Relaxed structures from a DFT study of interstitial H in a stack of amorphous HfO2 and amorphous SiO2 between TiN(001) electrodes with 1.7 more O per nm²

They can include metastable forms and reference structures, such as a clean host or a free molecule. Learned potentials proposed many of the starting structures, and made any amorphous part.

A periodic cell (HHf35N65O122Si24Ti65), relaxed in r2SCAN:
312
Lattice="10.79 0 0 0 10.79 0 -0.2897 2.055 31.5144" pbc="T T T"
N 6.366 0.295 0.049
N 5.517 4.419 0.024
N 0.549 7.725 0.013
N 8.843 9.416 0.038
N 2.227 10.227 0.04
N 3.913 1.946 0.053
N 8.04 2.743 0.106
Ti 3.468 4.017 0.148
N 9.682 5.276 0.077
Ti 0.984 5.694 0.141
Ti 5.099 6.494 0.149
N 7.168 6.881 0.07
Ti 2.626 8.144 0.147
N 4.667 8.553 0.06
Ti 4.295 10.631 0.087
Ti 5.943 2.333 0.171
Ti 6.395 0.266 2.148
N 8.455 0.691 2.103
Ti 10.529 1.101 2.084
N 1.793 1.517 2.086
Ti 3.843 1.909 2.136
N 5.959 2.341 2.134
Ti 8.089 2.75 2.12
N 10.109 3.177 2.088
Ti 1.352 3.54 2.134
N 3.457 4.004 2.124
N 7.612 4.827 2.107
Ti 9.647 5.249 2.129
N 0.958 5.668 2.11
Ti 3.036 6.081 2.128
N 5.123 6.501 2.123
Ti 7.225 6.924 2.121
N 9.265 7.335 2.09
Ti 0.501 7.777 2.14
N 2.614 8.167 2.12
N 6.79 8.989 2.096
Ti 8.855 9.413 2.115
N 0.133 9.829 2.076
Ti 2.188 10.275 2.115
N 4.293 10.649 2.124
Ti 5.578 4.427 2.167
Ti 4.723 8.592 2.157
N 10.518 1.109 4.24
Ti 5.953 2.334 4.223
N 1.374 3.589 4.233
Ti 3.446 4.006 4.226
N 5.537 4.422 4.243
N 9.679 5.253 4.23
Ti 0.975 5.677 4.214
Ti 5.11 6.5 4.213
N 7.199 6.91 4.245
N 0.55 7.754 4.227
Ti 2.621 8.163 4.232
N 4.713 8.576 4.245
Ti 6.797 8.998 4.234
N 8.859 9.407 4.222
Ti 4.287 10.657 4.246
N 6.374 11.058 4.247
Ti 8.443 0.693 4.298
Ti 1.8 1.518 4.296
N 3.865 1.933 4.264
N 8.028 2.76 4.254
Ti 10.094 3.17 4.281
Ti 7.616 4.83 4.272
N 3.041 6.086 4.253
Ti 9.269 7.328 4.263
Ti 0.138 9.832 4.256
N 2.209 10.244 4.263
N 5.942 2.342 6.348
Ti 1.35 3.6 6.346
N 3.443 4.015 6.328
Ti 5.533 4.426 6.315
Ti 9.672 5.257 6.317
N 0.962 5.679 6.348
N 5.124 6.5 6.323
Ti 0.558 7.758 6.321
N 2.638 8.167 6.341
Ti 4.725 8.572 6.326
Ti 8.872 9.397 6.329
Ti 6.372 11.045 6.348
N 8.439 0.686 6.378
Ti 10.516 1.095 6.376
N 1.788 1.523 6.385
Ti 3.864 1.945 6.426
Ti 8.007 2.771 6.405
N 10.083 3.176 6.389
N 7.603 4.834 6.362
Ti 3.065 6.094 6.399
Ti 7.18 6.904 6.393
N 9.274 7.326 6.372
N 6.795 8.989 6.385
N 0.141 9.824 6.377
Ti 2.21 10.234 6.42
N 4.293 10.648 6.371
Ti 8.408 0.642 8.436
Ti 1.735 1.581 8.439
Ti 5.912 2.351 8.428
Ti 10.093 3.232 8.432
Ti 3.432 4.032 8.373
N 5.508 4.427 8.375
Ti 7.59 4.798 8.436
N 9.682 5.247 8.411
Ti 0.905 5.703 8.422
Ti 5.146 6.512 8.396
Ti 9.329 7.32 8.447
N 0.564 7.753 8.436
Ti 2.652 8.16 8.414
N 4.752 8.584 8.404
N 8.877 9.393 8.412
Ti 4.364 10.582 8.384
N 3.838 1.925 8.549
N 1.335 3.633 8.472
N 3.052 6.092 8.519
N 7.214 6.908 8.536
Ti 6.823 9.041 8.508
Ti 0.105 9.759 8.456
N 6.356 11.052 8.475
N 10.514 1.104 8.57
N 8.001 2.751 8.614
N 2.255 10.237 8.73
O 8.5 0.688 10.501
O 5.815 2.486 10.507
O 7.569 4.785 10.512
O 5.179 6.462 10.549
O 9.223 7.125 10.53
O 2.896 8.082 10.458
O 0.169 9.882 10.49
O 1.647 1.919 10.607
O 3.11 4.028 10.587
O 1.003 5.82 10.583
O 7.132 8.916 10.608
Hf 3.841 2.111 10.679
O 10.067 3.049 10.685
Hf 3.251 6.116 10.651
Hf 7.164 6.807 10.695
Hf 7.765 2.799 10.867
Hf 2.159 9.815 10.982
Hf 10.573 0.992 11.058
O 3.977 10.852 11.23
Hf 1.008 3.929 11.345
Hf 10.483 7.059 11.995
Hf 7.904 10.126 12.009
O 1.366 8.195 12.389
O 6.816 1.117 12.498
O 1.317 11.102 12.484
O 10.484 5.038 12.612
O 9.457 1.064 12.738
O 2.693 5.536 12.652
O 9.363 8.798 12.745
O 3.793 2.137 12.779
O 7.988 3.457 12.838
O 7.144 6.667 12.841
O 6.097 9.496 12.946
O 5.114 4.429 13.164
Hf 4.94 11.197 13.154
O 1.379 3.181 13.469
Hf 6.87 4.837 13.782
Hf 2.281 7.166 13.813
Hf 3.396 3.923 13.977
O 4.125 7.811 14
Hf 8.082 1.741 14.066
Hf 1.831 1.098 14.237
O 10.535 6.97 14.173
Hf 6.163 7.913 14.191
O 3.341 10.412 14.243
O 8.223 10.389 14.434
Hf -0.113 4.737 14.579
Hf 9.833 8.982 14.727
O 0.224 10.741 15
O 5.935 11.636 14.959
O 3.5 2.104 15.149
O 9.707 2.954 15.062
O 1.811 5.485 15.061
O 6.797 3.243 15.172
O 6.065 6.158 15.218
O 1.727 8.354 15.403
O 8.565 5.199 15.467
O 8.044 8.085 15.453
O 4.238 4.278 15.833
O 5.589 9.076 15.818
Hf 3.579 9.162 15.908
O 8.225 1.469 16.223
O 1.294 2.014 16.28
Hf 5.143 2.322 16.251
Hf 7.143 10.357 16.288
Hf 10.272 1.09 16.566
O 3.519 7.084 16.577
Hf 8.243 3.512 16.715
O 10.351 7.923 16.707
O -0.072 5.364 16.764
Hf 1.443 6.817 16.834
Hf 5.038 5.749 16.881
Hf 8.669 6.724 16.883
O 9.181 10.117 16.991
O 3.171 10.733 16.987
O 6.265 3.897 17.533
O 6.125 11.664 17.563
O 9.898 2.768 17.734
O 6.776 6.756 17.718
Hf 2.34 1.438 17.902
O 4.074 2.55 18.113
O 0.551 11.013 18.114
O 6.99 9.364 18.17
O 8.729 4.949 18.281
O 1.476 8.337 18.305
Hf 10.327 9.199 18.431
Hf -0.005 4.323 18.558
O 1.71 5.557 18.56
O 4.508 6.24 18.796
O 4.186 9.003 18.757
O 9.151 7.454 18.996
Hf 5.791 7.945 19.101
O 7.575 2.101 19.291
O 1.362 2.909 19.283
Hf 5.858 3.044 19.317
Hf 7.049 10.98 19.38
Hf 2.529 9.122 19.816
O 9.014 10.32 19.943
O 2.704 11.31 19.903
H 1.085 2.427 20.075
Hf 2.984 5.694 20.112
Hf 8.407 5.937 20.134
O 5.32 11.988 20.146
O 0.438 9.276 20.425
O 10.168 4.782 20.534
O 7.053 4.314 20.56
O 4.6 4.456 20.635
O 6.332 6.666 20.659
O 6.359 9.37 20.662
O 3 7.506 20.791
Si 3.921 11.677 20.905
Si 10.004 10.01 21.215
Si 5.896 5.217 21.295
O 1.743 5.041 21.546
O 4.145 10.228 21.643
O 3.728 2.12 21.933
Si 0.297 4.518 21.947
O 10.587 11.308 21.945
O 8.453 6.227 22.05
Si 5.698 9.809 22.067
O 0.354 2.929 22.239
O 9.272 9.067 22.31
O 6.52 11.136 22.527
O 5.764 5.188 22.883
Si 0.428 1.528 23.028
O 10.389 5.153 23.258
O 5.648 8.735 23.254
O 1.964 11.91 23.363
Si 3.365 1.896 23.53
O 6.56 2.791 23.518
Si 8.95 5.87 23.534
O 0.648 8.483 23.615
Si 9.82 8.642 23.793
Si 6.221 12.038 23.867
O 3.19 9.209 24.038
Si 6.417 4.306 24.099
O 4.616 11.852 24.141
O 7.892 4.935 24.34
O 9.156 7.27 24.305
O 3.204 3.209 24.447
O 10.464 12.202 24.442
Si 4.615 8.57 24.492
Si 1.76 8.897 24.727
O 4.331 7.011 24.803
O 9.536 9.799 24.872
O 7.09 11.475 25.059
O 5.413 4.274 25.37
O 1.237 10.226 25.463
Si -0.233 10.919 25.469
Si 3.86 3.928 25.772
O 1.958 7.669 25.767
O 5.133 9.204 25.884
O 2.97 5.242 26.067
Si 3.292 6.796 26.059
Si 7.155 11.586 26.689
O 10.244 11.364 26.949
O 7.863 2.219 26.962
O 3.76 3.127 27.152
O 7.865 10.212 27.16
O 5.617 11.732 27.189
O 4.001 7.379 27.401
Si 4.914 8.734 27.453
O 8.199 4.819 27.587
O 8.662 7.505 27.613
O 1.692 12.46 27.626
O 10.172 3.026 27.819
Si 8.571 3.278 27.983
Si 0.115 12.386 28.035
Si 7.905 8.888 28.128
O 6.314 8.479 28.166
O 4.153 9.902 28.296
Si 2.821 2.562 28.371
Si 8.524 6.13 28.533
Si 4.991 11.287 28.619
O 3.917 12.403 29.205
O 2.082 3.534 29.397
O 9.788 5.645 29.443
O 8.079 2.92 29.472
O 8.669 9.296 29.48
O -0.091 11.817 29.501
O 7.325 6.506 29.558
O 6.231 11.069 29.582
Ti 8.132 2.773 31.297
Ti 1.597 3.584 31.279
Ti 9.872 5.274 31.275
Ti 8.941 9.357 31.301
Ti 7.275 6.851 31.371
Ti -0.152 11.857 31.352
N 10.255 3.192 31.51
N 1.116 5.647 31.509
N 2.75 8.137 31.494
Ti 6.488 11.069 31.45

A periodic cell (HHf35N65O122Si24Ti65), relaxed in r2SCAN:
312
Lattice="10.79 0 0 0 10.79 0 -0.2897 2.055 31.5144" pbc="T T T"
N 6.434 0.29 0.046
N 10.611 1.144 0.017
N 5.586 4.42 0.026
N 0.612 7.723 0.03
N 8.905 9.406 0.046
N 3.98 1.947 0.057
N 8.104 2.734 0.114
N 9.749 5.274 0.083
Ti 1.05 5.701 0.149
N 7.238 6.878 0.082
N 4.734 8.548 0.079
N 2.302 10.224 0.061
Ti 4.36 10.618 0.086
Ti 6.009 2.333 0.168
Ti 3.53 4.019 0.15
Ti 5.163 6.494 0.153
Ti 2.694 8.144 0.157
N 8.52 0.694 2.109
Ti 10.589 1.112 2.083
N 1.859 1.525 2.086
Ti 3.908 1.922 2.137
N 6.025 2.347 2.131
Ti 8.155 2.757 2.128
N 10.174 3.186 2.098
Ti 1.42 3.549 2.139
N 3.523 4.011 2.129
N 7.677 4.832 2.112
Ti 9.712 5.257 2.128
N 1.022 5.673 2.121
Ti 3.101 6.084 2.136
N 5.189 6.505 2.133
Ti 7.293 6.927 2.132
N 9.329 7.337 2.107
N 2.68 8.169 2.126
N 6.855 8.992 2.099
Ti 8.916 9.416 2.124
N 0.195 9.834 2.086
Ti 2.254 10.283 2.138
N 4.361 10.654 2.12
Ti 6.464 0.27 2.152
Ti 5.641 4.435 2.167
Ti 0.559 7.767 2.151
Ti 4.798 8.591 2.163
N 6.438 0.281 4.245
N 10.581 1.123 4.24
Ti 6.021 2.354 4.228
N 1.438 3.607 4.242
Ti 3.51 4.029 4.23
N 5.6 4.437 4.248
N 9.742 5.267 4.242
Ti 1.034 5.696 4.217
Ti 5.171 6.514 4.231
N 0.612 7.766 4.24
Ti 2.686 8.168 4.241
Ti 6.859 9.007 4.243
N 8.921 9.417 4.235
Ti 0.196 9.837 4.236
N 2.272 10.256 4.242
Ti 4.356 10.669 4.232
Ti 8.51 0.709 4.303
Ti 1.858 1.536 4.286
N 3.928 1.95 4.252
N 8.093 2.773 4.251
Ti 10.155 3.189 4.29
Ti 7.68 4.842 4.283
N 3.102 6.103 4.267
N 7.262 6.924 4.255
Ti 9.332 7.336 4.29
N 4.775 8.588 4.252
N 6.008 2.366 6.342
N 3.503 4.043 6.34
Ti 5.587 4.46 6.329
Ti 9.743 5.282 6.343
N 5.181 6.524 6.346
Ti 0.617 7.782 6.336
Ti 4.783 8.587 6.338
Ti 8.928 9.414 6.344
Ti 2.268 10.263 6.342
Ti 6.442 11.058 6.337
N 8.506 0.705 6.375
Ti 10.583 1.11 6.382
N 1.848 1.552 6.371
Ti 3.921 1.982 6.399
Ti 8.076 2.789 6.382
N 10.147 3.198 6.401
Ti 1.413 3.633 6.351
N 7.666 4.855 6.38
N 1.023 5.706 6.372
Ti 3.114 6.11 6.42
Ti 7.244 6.932 6.395
N 9.335 7.347 6.394
N 2.696 8.19 6.367
N 6.854 9.007 6.403
N 0.206 9.843 6.389
N 4.354 10.673 6.362
Ti 8.484 0.662 8.428
Ti 1.802 1.565 8.417
Ti 6 2.37 8.42
Ti 3.472 4.099 8.398
N 5.562 4.46 8.371
N 9.745 5.273 8.43
Ti 5.176 6.544 8.428
N 4.793 8.626 8.427
N 8.951 9.417 8.426
N 2.305 10.285 8.438
Ti 4.38 10.613 8.369
N 3.903 1.968 8.495
Ti 10.156 3.267 8.457
N 1.399 3.667 8.456
Ti 7.65 4.811 8.465
Ti 0.98 5.745 8.474
Ti 9.385 7.354 8.475
N 0.62 7.786 8.451
Ti 2.694 8.238 8.474
Ti 0.234 9.789 8.508
N 6.411 11.074 8.45
N 10.58 1.114 8.573
N 8.069 2.774 8.596
N 3.104 6.145 8.614
N 7.259 6.931 8.552
Ti 6.854 9.076 8.551
O 5.904 2.49 10.398
O 8.534 0.682 10.451
O 7.604 4.8 10.49
O 5.207 6.517 10.522
O 2.824 8.185 10.521
O 0.53 9.931 10.511
O 1.711 1.944 10.598
Hf 3.884 2.125 10.618
O 3.157 4.098 10.603
O 1.046 5.869 10.623
O 9.263 7.144 10.555
O 7.132 8.937 10.589
O 10.126 3.083 10.658
Hf 7.204 6.823 10.736
Hf 3.28 6.232 10.83
Hf 10.618 1.009 11.026
Hf 7.822 2.775 10.963
O 3.918 10.908 11.188
Hf 1.073 3.948 11.412
Hf 2.239 9.769 11.69
Hf 7.845 10.222 12.004
Hf 10.496 7.06 12.053
O 6.799 1.22 12.45
O 9.347 1.281 12.628
O 4.246 2.336 12.576
O 9.406 8.977 12.622
O 1.022 11.198 12.6
O 10.516 5.062 12.658
O 2.546 5.486 12.737
O 1.373 8.107 12.69
O 7.934 3.602 12.836
O 7.153 6.779 12.85
O 6.063 9.624 12.935
O 5.061 4.715 13.004
Hf 4.843 11.308 13.24
O 1.556 3.004 13.304
O 4.192 7.616 13.364
O 3.077 10.353 13.705
Hf 3.471 3.812 13.756
Hf 6.774 4.942 13.789
Hf 8.024 1.858 14.055
Hf 2.466 7.113 14.069
Hf 5.975 7.987 14.101
O 10.071 7.047 14.168
Hf 1.692 1.071 14.379
O 8.178 10.491 14.379
Hf 9.663 9.079 14.637
Hf 10.34 5 14.655
O 3.559 1.903 14.8
O 5.91 11.646 14.941
O 9.576 3.118 15.045
O 6.625 3.284 15.098
O 1.442 5.645 15.143
O -0.001 10.777 15.128
O 5.873 6.243 15.173
O 1.74 8.529 15.449
O 8.327 5.319 15.458
O 7.827 8.325 15.511
O 4.04 4.166 15.695
O 5.235 9.177 15.675
O 8.122 1.53 16.142
Hf 4.978 2.248 16.244
Hf 6.99 10.371 16.224
O 1.189 2.057 16.266
O 3.368 6.982 16.266
Hf 3.43 9.208 16.513
Hf 10.118 1.218 16.672
Hf 8.062 3.601 16.709
O 10.151 8.227 16.692
Hf 4.867 5.652 16.795
O 10.39 5.671 16.808
Hf 1.176 6.987 16.817
O 3.077 11.076 16.759
Hf 8.477 6.882 16.918
O 6.069 3.865 17.455
O 8.787 10.452 17.503
O 6.007 11.678 17.497
O 6.523 6.775 17.636
O 9.74 2.917 17.707
Hf 2.132 1.64 18.07
O 3.996 2.529 18.098
O 6.625 9.33 18.058
O 8.414 5.065 18.162
O 1.381 8.561 18.248
O 0.413 11.138 18.191
O 1.563 5.825 18.438
Hf -0.068 4.474 18.539
O 3.926 8.955 18.526
Hf 10.164 9.341 18.534
O 4.281 6.189 18.642
O 8.875 7.642 18.901
O 1.456 3.276 18.996
Hf 5.57 7.853 19.046
O 7.515 2.069 19.16
Hf 5.787 2.975 19.271
Hf 7.104 10.905 19.254
Hf 2.38 9.067 19.911
O 2.694 11.249 19.875
Hf 2.78 5.499 20.017
Hf 8.312 5.997 20.052
O 8.97 10.35 20.147
O 5.318 11.908 20.123
O 10.119 5.361 20.163
O 6.952 4.317 20.456
O 4.489 4.362 20.517
O 0.381 9.296 20.507
O 6.332 9.276 20.546
O 6.037 6.642 20.637
O 2.897 7.37 20.669
Si 3.928 11.569 20.885
H 10.342 3.27 21.151
Si 5.761 5.148 21.221
Si 10.004 10.073 21.386
O 1.649 4.808 21.477
O 4.146 10.072 21.555
O 3.701 1.917 22.005
O 8.244 6.202 22.004
Si 5.722 9.667 21.986
Si 0.364 4.049 22.1
O -0.129 11.381 22.055
O 9.318 9.117 22.491
O 6.579 10.964 22.469
O 5.647 4.99 22.81
O 0.893 2.849 23.07
O 10.273 4.97 23.103
O 5.671 8.6 23.184
Si 0.617 12.095 23.317
O 6.562 2.624 23.412
Si 8.887 5.732 23.393
O 2.104 11.466 23.547
Si 3.425 1.605 23.605
O 0.697 8.367 23.664
Si 6.302 11.871 23.806
Si 9.869 8.475 23.893
Si 6.395 4.141 23.989
O 3.244 9.007 24.068
O 4.728 11.59 24.134
O 7.843 4.8 24.232
O 9.19 7.074 24.244
Si 4.699 8.415 24.467
O 3.282 2.891 24.56
O -0.223 11.831 24.655
O 4.47 6.849 24.805
Si 1.832 8.677 24.784
O 7.198 11.393 25.026
O 9.618 9.463 25.14
O 5.485 4.066 25.329
O 2.04 7.386 25.734
O 1.333 9.905 25.697
Si -0.139 10.586 25.695
Si 3.958 3.717 25.787
O 5.232 9.068 25.853
Si 3.417 6.602 26.039
O 3.096 5.051 26.053
Si 7.203 11.512 26.653
O 7.899 2.141 26.97
O 10.337 11.121 27.15
O 3.889 3.013 27.225
O 7.902 10.148 27.162
O 5.664 11.637 27.166
O 4.093 7.249 27.379
Si 4.991 8.615 27.421
O 8.286 4.755 27.592
O 8.744 7.45 27.622
O 1.758 12.39 27.634
O 10.226 2.91 27.77
Si 8.636 3.202 27.959
Si 7.965 8.825 28.116
Si 0.189 12.296 28.065
O 6.384 8.39 28.166
O 4.23 9.788 28.271
Si 2.896 2.467 28.391
Si 8.602 6.071 28.528
Si 5.044 11.185 28.597
O 3.959 12.275 29.229
O 2.162 3.457 29.412
O 9.867 5.607 29.449
O 8.169 2.88 29.471
O 8.724 9.257 29.474
O 7.409 6.456 29.565
O 6.28 11.007 29.582
O 0.012 11.844 29.575
Ti 8.197 2.77 31.289
Ti 1.672 3.573 31.27
Ti 9.95 5.266 31.277
Ti 9.002 9.353 31.278
Ti 7.344 6.842 31.363
Ti 6.557 11.064 31.438
Ti -0.083 11.851 31.399
N 1.187 5.644 31.507
N 2.817 8.141 31.502

A periodic cell (HHf35N65O122Si24Ti65), relaxed in HSE06:
312
Lattice="10.79 0 0 0 10.79 0 -0.2897 2.055 31.5144" pbc="T T T"
N 1.471 3.577 0.041
N 6.42 0.286 0.072
N 10.609 1.158 0.06
N 3.959 1.951 0.082
N 5.576 4.431 0.061
N 9.739 5.289 0.132
N 7.232 6.862 0.145
N 0.6 7.73 0.07
N 4.714 8.547 0.123
N 8.896 9.406 0.08
N 2.296 10.242 0.104
Ti 4.356 10.613 0.143
Ti 5.995 2.307 0.215
N 8.086 2.747 0.155
Ti 3.51 4.038 0.193
Ti 1.073 5.727 0.198
Ti 5.102 6.508 0.197
Ti 2.678 8.129 0.199
N 8.505 0.7 2.131
Ti 10.602 1.1 2.115
N 1.849 1.53 2.111
Ti 8.173 2.759 2.143
N 10.162 3.193 2.106
N 7.669 4.823 2.127
N 1.008 5.675 2.144
Ti 3.096 6.075 2.125
Ti 7.28 6.923 2.141
N 9.324 7.345 2.125
N 2.664 8.174 2.143
N 6.842 9.001 2.104
N 0.18 9.836 2.09
N 4.36 10.654 2.143
Ti 6.441 0.292 2.181
Ti 3.873 1.927 2.152
N 6.013 2.352 2.155
Ti 1.399 3.519 2.185
N 3.513 4.012 2.153
Ti 5.657 4.442 2.206
Ti 9.667 5.274 2.157
N 5.179 6.506 2.156
Ti 0.54 7.792 2.199
Ti 4.814 8.586 2.205
Ti 8.882 9.405 2.167
Ti 2.252 10.32 2.167
N 10.571 1.129 4.245
Ti 6.008 2.321 4.218
N 8.084 2.783 4.245
N 1.433 3.612 4.24
Ti 3.502 4.05 4.224
N 9.733 5.263 4.236
Ti 1.064 5.73 4.212
Ti 5.113 6.532 4.221
N 0.593 7.771 4.237
Ti 6.868 9.035 4.243
N 8.919 9.421 4.24
Ti 0.164 9.815 4.214
N 2.261 10.255 4.247
Ti 4.38 10.679 4.225
Ti 8.457 0.742 4.343
Ti 1.87 1.535 4.32
N 3.913 1.955 4.261
Ti 10.146 3.218 4.304
N 5.578 4.442 4.255
Ti 7.641 4.811 4.305
N 3.099 6.108 4.28
N 7.251 6.924 4.254
Ti 9.356 7.305 4.329
Ti 2.645 8.148 4.269
N 4.758 8.593 4.256
N 6.429 11.062 4.25
N 5.999 2.366 6.335
Ti 1.385 3.592 6.311
N 3.495 4.046 6.322
Ti 5.603 4.489 6.295
Ti 9.705 5.295 6.308
N 5.167 6.528 6.326
Ti 0.616 7.81 6.286
Ti 4.791 8.572 6.301
Ti 8.902 9.397 6.321
Ti 2.244 10.316 6.314
Ti 6.439 11.06 6.317
N 8.5 0.704 6.363
Ti 10.595 1.101 6.367
N 1.838 1.563 6.365
Ti 3.883 2.008 6.408
Ti 8.077 2.797 6.379
N 10.131 3.203 6.404
N 7.658 4.857 6.383
N 1.013 5.713 6.367
Ti 7.198 6.925 6.395
N 9.32 7.348 6.397
N 2.691 8.195 6.36
N 6.846 9.016 6.407
N 0.189 9.84 6.397
N 4.345 10.677 6.356
Ti 3.149 6.087 6.453
N 5.549 4.469 8.346
Ti 4.411 10.614 8.329
Ti 8.434 0.698 8.385
Ti 1.816 1.547 8.378
Ti 5.977 2.334 8.398
Ti 10.163 3.323 8.422
N 1.39 3.673 8.428
Ti 3.469 4.108 8.372
Ti 7.606 4.774 8.433
N 9.735 5.269 8.41
Ti 0.997 5.76 8.435
Ti 5.138 6.562 8.403
Ti 9.413 7.321 8.431
N 0.612 7.798 8.426
Ti 2.646 8.25 8.427
N 4.789 8.632 8.385
N 8.952 9.42 8.398
N 2.302 10.291 8.399
N 6.397 11.075 8.443
N 10.583 1.108 8.543
N 3.892 1.963 8.476
N 7.249 6.931 8.521
Ti 6.864 9.108 8.541
Ti 0.17 9.769 8.503
N 8.066 2.783 8.581
N 3.09 6.161 8.592
O 8.518 0.692 10.411
O 5.896 2.485 10.363
O 7.586 4.801 10.448
O 5.193 6.536 10.498
O 9.254 7.143 10.518
O 2.806 8.203 10.472
O 7.126 8.946 10.54
O 0.51 9.936 10.454
O 1.702 1.955 10.563
Hf 3.869 2.139 10.591
O 10.126 3.095 10.614
O 3.145 4.11 10.574
O 1.035 5.874 10.588
Hf 7.19 6.82 10.688
Hf 3.261 6.245 10.773
Hf 7.809 2.78 10.928
Hf 10.603 1.025 10.96
O 3.911 10.922 11.156
Hf 1.073 3.957 11.38
Hf 2.234 9.792 11.643
Hf 10.487 7.069 12.017
Hf 7.838 10.234 11.974
O 6.79 1.221 12.433
O 1.003 11.205 12.54
O 9.33 1.276 12.575
O 4.233 2.339 12.55
O 10.527 5.079 12.633
O 1.371 8.12 12.646
O 9.386 8.974 12.597
O 2.563 5.504 12.709
O 7.926 3.601 12.801
O 7.145 6.776 12.819
O 6.062 9.627 12.905
O 5.072 4.704 13
Hf 4.846 11.318 13.217
O 1.561 3.014 13.269
O 4.194 7.646 13.394
O 3.058 10.382 13.647
Hf 3.477 3.821 13.737
Hf 6.782 4.945 13.771
Hf 8.039 1.862 14.023
Hf 2.455 7.138 14.035
O 10.09 7.061 14.137
Hf 5.993 7.992 14.084
Hf 1.681 1.087 14.316
O 8.168 10.491 14.351
Hf 10.351 5.02 14.633
Hf 9.653 9.082 14.609
O 3.549 1.909 14.777
O 5.898 11.645 14.933
O 9.584 3.138 15.004
O 6.651 3.281 15.077
O 1.457 5.668 15.118
O -0.008 10.779 15.084
O 5.891 6.247 15.159
O 8.347 5.331 15.433
O 7.844 8.332 15.501
O 1.781 8.534 15.456
O 4.066 4.161 15.68
O 5.26 9.179 15.664
O 8.152 1.524 16.105
O 1.208 2.009 16.246
Hf 4.972 2.243 16.233
Hf 6.999 10.387 16.218
O 3.384 6.977 16.287
Hf 3.47 9.198 16.517
Hf 10.138 1.196 16.66
Hf 8.081 3.601 16.667
O 10.165 8.224 16.681
Hf 4.887 5.651 16.786
O 10.415 5.669 16.784
Hf 1.204 6.982 16.813
O 3.16 11.072 16.781
Hf 8.495 6.88 16.908
O 6.091 3.851 17.438
O 8.798 10.449 17.502
O 6.048 11.706 17.494
O 6.537 6.779 17.628
O 9.748 2.907 17.666
Hf 2.155 1.609 18.058
O 4.007 2.533 18.09
O 8.434 5.062 18.13
O 6.62 9.341 18.059
O 0.434 11.109 18.169
O 1.377 8.534 18.265
O 1.585 5.795 18.424
Hf -0.049 4.452 18.506
O 3.932 8.929 18.534
Hf 10.171 9.328 18.534
O 4.309 6.175 18.645
O 8.891 7.623 18.892
O 1.448 3.234 18.966
Hf 5.59 7.845 19.047
O 7.527 2.053 19.2
Hf 5.802 2.961 19.255
Hf 7.119 10.901 19.263
Hf 2.387 9.053 19.912
O 2.712 11.233 19.878
Hf 2.797 5.493 20.014
Hf 8.336 5.967 20.038
O 10.133 5.316 20.135
O 5.324 11.901 20.125
O 8.987 10.34 20.153
O 6.965 4.311 20.435
O 4.509 4.359 20.515
O 0.394 9.303 20.509
O 6.066 6.631 20.633
O 6.34 9.278 20.561
O 2.899 7.357 20.668
Si 3.94 11.559 20.891
H 10.331 3.264 21.185
Si 5.785 5.137 21.213
Si 10.023 10.077 21.392
O 1.658 4.784 21.463
O 4.158 10.069 21.566
O 3.709 1.903 22.011
O 8.273 6.175 21.989
Si 5.73 9.665 22.002
Si 0.374 4.046 22.109
O -0.115 11.383 22.068
O 9.349 9.122 22.501
O 6.587 10.952 22.506
O 5.675 4.97 22.8
O 0.895 2.851 23.089
O 10.299 4.983 23.113
O 5.665 8.597 23.197
Si 0.625 12.098 23.332
O 6.587 2.612 23.438
Si 8.903 5.729 23.39
Si 3.434 1.608 23.612
O 2.113 11.475 23.563
O 0.704 8.344 23.696
Si 6.312 11.866 23.838
Si 9.88 8.473 23.905
Si 6.413 4.134 23.993
O 3.242 8.995 24.089
O 7.858 4.799 24.229
O 9.182 7.079 24.236
O 4.736 11.601 24.15
Si 4.698 8.409 24.482
O 3.294 2.896 24.563
O -0.21 11.822 24.668
O 4.473 6.845 24.819
Si 1.836 8.662 24.811
O 7.196 11.401 25.07
O 9.631 9.461 25.152
O 5.492 4.065 25.327
O 1.339 9.894 25.715
Si -0.127 10.582 25.712
Si 3.968 3.714 25.794
O 2.053 7.38 25.767
O 5.229 9.059 25.868
O 3.112 5.047 26.071
Si 3.431 6.597 26.058
Si 7.213 11.508 26.698
O 7.899 2.138 27.028
O 3.882 3.001 27.229
O 7.92 10.149 27.207
O 10.355 11.118 27.168
O 5.679 11.62 27.214
O 4.11 7.239 27.395
Si 5 8.607 27.434
O 8.301 4.755 27.654
O 8.763 7.447 27.682
O 1.753 12.386 27.675
O 10.221 2.894 27.824
Si 8.637 3.198 28.015
Si 0.189 12.283 28.108
O 6.396 8.382 28.17
Si 7.972 8.821 28.155
O 4.241 9.771 28.293
Si 2.903 2.458 28.407
Si 8.612 6.07 28.587
Si 5.044 11.168 28.634
O 3.96 12.265 29.243
O 2.176 3.447 29.438
O 8.165 2.887 29.525
O 9.865 5.614 29.522
O 8.708 9.249 29.528
O 7.409 6.461 29.611
O 6.259 10.991 29.64
O 0.012 11.831 29.619
Ti 8.178 2.777 31.334
Ti 1.699 3.568 31.274
Ti 9.962 5.269 31.337
Ti 9.011 9.338 31.315
Ti 7.303 6.825 31.393
Ti -0.111 11.84 31.44
N 2.81 8.147 31.484
Ti 6.563 11.112 31.476
